Relaxed surfaces of CeNbO4 (I41/a)

Miller indices refer to the conventional cell with roughly a = 5.4 Å, c = 11.6 Å. A slab's termination, or an adsorbate's site, needn't be the most stable one. Unless it was free, the lattice is the bulk crystal's, which may come from another functional.

A (001) slab with OH added as an adsorbate (4 Ce, 1 H, 4 Nb and 17 O atoms, net moment 0.6 μB), relaxed in r2SCAN+U with the first 8 atoms held:
26
Lattice="5.3731 0 0 0 5.3731 0 0 0 26.201" pbc="T T F"
O 3.652 2.875 6.657
O 1.713 5.193 6.656
Ce 5.367 1.346 7.564
Nb 2.681 4.033 7.671
O 1.31 3.002 8.544
O 4.049 5.065 8.548
O 1.39 0.376 9.411
O 3.975 2.317 9.41
Nb 2.688 1.346 10.382
Ce 5.367 4.037 10.421
O 3.529 0.003 11.356
O 1.776 2.635 11.374
O 4.461 2.602 12.174
O 0.836 0.002 12.312
Nb 5.325 1.361 13.277
Ce 2.65 3.999 13.322
O 4.015 0.354 14.163
O 1.368 2.166 14.21
O 4.195 2.902 14.861
O 1.44 4.818 15.224
Ce 2.876 1.231 16.115
Nb 0.083 3.697 16.111
O 1.424 2.631 16.942
O 4.542 5.052 16.899
O 4.307 2.398 17.438
H 4.934 1.835 17.905

A (001) slab with O2H added as an adsorbate (4 Ce, 1 H, 4 Nb and 18 O atoms, net moment 1.3 μB), relaxed in r2SCAN+U with the first 8 atoms held:
27
Lattice="5.3731 0 0 0 5.3731 0 0 0 26.201" pbc="T T F"
O 3.652 2.875 6.657
O 1.713 5.193 6.656
Ce 5.367 1.346 7.564
Nb 2.681 4.033 7.671
O 1.31 3.002 8.544
O 4.049 5.065 8.548
O 1.39 0.376 9.411
O 3.975 2.317 9.41
Nb 2.7 1.328 10.38
Ce 0.004 4.024 10.423
O 3.526 5.339 11.342
O 1.764 2.589 11.388
O 4.444 2.562 12.15
O 0.826 5.317 12.36
Nb 5.305 1.335 13.282
Ce 2.673 3.942 13.311
O 4.004 0.306 14.139
O 1.361 2.105 14.242
O 4.217 2.808 14.821
O 1.59 4.667 15.314
Nb 0.105 3.641 16.042
Ce 2.866 1.177 16.183
O 4.628 5.102 16.744
O 1.019 2.344 17.011
O 3.81 2.853 17.419
H 4.925 1.524 18.169
O 3.983 1.758 18.33

A (001) slab with O2H added as an adsorbate (4 Ce, 1 H, 4 Nb and 18 O atoms, net moment 3 μB), relaxed in r2SCAN+U with the first 8 atoms held:
27
Lattice="5.3731 0 0 0 5.3731 0 0 0 26.201" pbc="T T F"
O 3.652 2.875 6.657
O 1.713 5.193 6.656
Ce 5.367 1.346 7.564
Nb 2.681 4.033 7.671
O 1.31 3.002 8.544
O 4.049 5.065 8.548
O 1.39 0.376 9.411
O 3.975 2.317 9.41
Nb 2.689 1.34 10.377
Ce 5.368 4.03 10.418
O 3.537 0.009 11.373
O 1.785 2.637 11.361
O 4.445 2.577 12.23
O 0.847 0.026 12.319
Nb 5.306 1.322 13.321
Ce 2.67 3.985 13.277
O 1.281 2.265 14.225
O 4.086 0.233 14.257
O 4.056 2.801 14.961
O 1.425 4.95 15.157
Nb 0.046 3.823 15.918
Ce 2.732 1.245 16.201
O 1.001 2.635 16.895
O 4.418 4.925 16.937
O 3.658 2.153 17.942
H 3.676 0.389 18.635
O 2.97 1.067 18.586

A (001) slab (4 Ce, 4 Nb and 16 O atoms, net moment 4 μB), relaxed in r2SCAN+U with the first 8 atoms held:
24
Lattice="5.3731 0 0 0 5.3731 0 0 0 26.201" pbc="T T F"
O 3.652 2.875 6.657
O 1.713 5.193 6.656
Ce 5.367 1.346 7.564
Nb 2.681 4.033 7.671
O 1.31 3.002 8.544
O 4.049 5.065 8.548
O 1.39 0.376 9.411
O 3.975 2.317 9.41
Nb 2.685 1.343 10.37
Ce 5.37 4.03 10.418
O 3.558 0.049 11.386
O 1.81 2.636 11.385
O 0.873 0.048 12.319
O 4.499 2.631 12.32
Nb 0 1.339 13.338
Ce 2.686 4.027 13.285
O 4.076 0.368 14.294
O 1.295 2.312 14.294
O 4.006 2.991 15.154
O 1.36 5.062 15.153
Nb 5.37 4.027 16.032
Ce 2.683 1.339 16.137
O 0.969 2.871 17.046
O 4.4 5.185 17.047

A (001) slab with CO added as an adsorbate (1 C, 4 Ce, 4 Nb and 17 O atoms, net moment 4 μB), relaxed in r2SCAN+U with the first 8 atoms held:
26
Lattice="5.3731 0 0 0 5.3731 0 0 0 26.201" pbc="T T F"
O 3.652 2.875 6.657
O 1.713 5.193 6.656
Ce 5.367 1.346 7.564
Nb 2.681 4.033 7.671
O 1.31 3.002 8.544
O 4.049 5.065 8.548
O 1.39 0.376 9.411
O 3.975 2.317 9.41
Nb 2.686 1.342 10.371
Ce 5.369 4.03 10.418
O 3.552 0.044 11.387
O 1.803 2.632 11.382
O 0.863 0.042 12.331
O 4.486 2.62 12.303
Nb 5.355 1.338 13.337
Ce 2.678 4.016 13.282
O 4.09 0.328 14.3
O 1.297 2.281 14.292
O 4.032 2.94 15.105
O 1.387 5.004 15.195
Nb 0.006 3.968 16.026
Ce 2.717 1.32 16.141
O 0.933 2.785 17.059
O 4.384 5.088 17.059
C 3.709 2.308 18.745
O 4.091 2.629 19.751

A (001) slab with H2O added as an adsorbate (4 Ce, 2 H, 4 Nb and 17 O atoms, net moment 4 μB), relaxed in r2SCAN+U with the first 8 atoms held:
27
Lattice="5.3731 0 0 0 5.3731 0 0 0 26.201" pbc="T T F"
O 3.652 2.875 6.657
O 1.713 5.193 6.656
Ce 5.367 1.346 7.564
Nb 2.681 4.033 7.671
O 1.31 3.002 8.544
O 4.049 5.065 8.548
O 1.39 0.376 9.411
O 3.975 2.317 9.41
Nb 2.672 1.36 10.374
Ce 5.365 4.042 10.414
O 3.588 0.113 11.416
O 1.823 2.675 11.38
O 0.89 0.075 12.244
O 4.508 2.727 12.362
Nb 5.351 1.338 13.283
Ce 2.665 4.076 13.299
O 1.232 2.337 14.25
O 3.925 0.621 14.264
O 1.093 5.082 14.963
O 3.836 3.405 15.486
Ce 2.485 1.405 16.108
Nb 0.011 4.199 16.237
O 0.794 2.789 17.034
O 4.187 0.082 17.307
O 1.276 5.343 17.632
H 4.832 0.487 17.913
H 1.841 4.749 18.132

A (001) slab with H2O added as an adsorbate (4 Ce, 2 H, 4 Nb and 17 O atoms, net moment 4 μB), relaxed in r2SCAN+U with the first 8 atoms held:
27
Lattice="5.3731 0 0 0 5.3731 0 0 0 26.201" pbc="T T F"
O 3.652 2.875 6.657
O 1.713 5.193 6.656
Ce 5.367 1.346 7.564
Nb 2.681 4.033 7.671
O 1.31 3.002 8.544
O 4.049 5.065 8.548
O 1.39 0.376 9.411
O 3.975 2.317 9.41
Nb 2.688 1.338 10.37
Ce 5.369 4.027 10.419
O 3.54 0.027 11.386
O 1.797 2.622 11.379
O 4.474 2.595 12.282
O 0.85 0.029 12.351
Nb 5.331 1.327 13.347
Ce 2.676 3.992 13.274
O 4.1 0.27 14.309
O 1.294 2.245 14.3
O 4.064 2.868 15.037
O 1.403 4.933 15.223
Nb 0.016 3.883 15.994
Ce 2.72 1.269 16.162
O 0.923 2.692 17.065
O 4.378 4.966 17.052
H 4.785 2.215 18.172
O 3.815 2.307 18.253
H 3.686 3.263 18.339
